Relaxed surfaces of SrSi2Mn2Al2Co2 (P4mm)

Miller indices refer to the conventional cell with roughly a = 4.0 Å, c = 8.6 Å. A slab's termination, or an adsorbate's site, needn't be the most stable one. Unless it was free, the lattice is the bulk crystal's, which may come from another functional.

A (001) slab (8 Al, 8 Co, 8 Mn, 8 Si and 4 Sr atoms, net moment 0.3 μB), relaxed in r2SCAN with the first 18 atoms held:
36
Lattice="5.6768 0 0 0 5.6768 0 0 0 32.519" pbc="T T F"
Al 2.838 0 12.216
Al 0 2.838 12.216
Al 0 0 12.314
Al 2.838 2.838 12.314
Co 1.419 1.419 13.702
Co 4.258 1.419 13.702
Co 1.419 4.258 13.702
Co 4.258 4.258 13.702
Si 2.838 0 14.843
Si 0 2.838 14.843
Sr 0 0 16.259
Sr 2.838 2.838 16.259
Si 2.838 0 17.659
Si 0 2.838 17.659
Mn 1.419 1.419 19.062
Mn 4.258 1.419 19.062
Mn 1.419 4.258 19.062
Mn 4.258 4.258 19.062
Sr 0 0 7.828
Si 2.838 0 9.099
Si 0 2.838 9.099
Mn 1.435 1.435 10.506
Mn 4.242 1.435 10.506
Mn 1.435 4.242 10.506
Mn 4.242 4.242 10.506
Al 2.838 0 20.784
Al 0 2.838 20.784
Al 0 0 20.86
Al 2.838 2.838 20.895
Co 1.404 1.404 22.275
Co 4.273 1.404 22.274
Co 1.404 4.273 22.274
Co 4.273 4.273 22.275
Si 2.838 0 23.391
Si 0 2.838 23.391
Sr 2.838 2.838 24.675

A (001) slab (4 Al, 4 Co, 4 Mn, 4 Si and 2 Sr atoms, net moment 0.2 μB), relaxed in r2SCAN with the first 7 atoms held:
18
Lattice="4.0141 0 0 0 4.0141 0 0 0 31.1198" pbc="T T F"
Co 2.007 0 12.303
Co 0 2.007 12.303
Si 2.007 2.007 13.444
Sr 0 0 14.86
Si 2.007 2.007 16.259
Mn 2.007 0 17.662
Mn 0 2.007 17.662
Si 2.007 2.007 7.81
Mn 2.007 0 9.098
Mn 0 2.007 9.098
Al 2.007 2.007 10.808
Al 0 0 10.915
Al 2.007 2.007 19.39
Al 0 0 19.467
Co 2.007 0 20.849
Co 0 2.007 20.849
Si 2.007 2.007 22.026
Sr 0 0 23.351
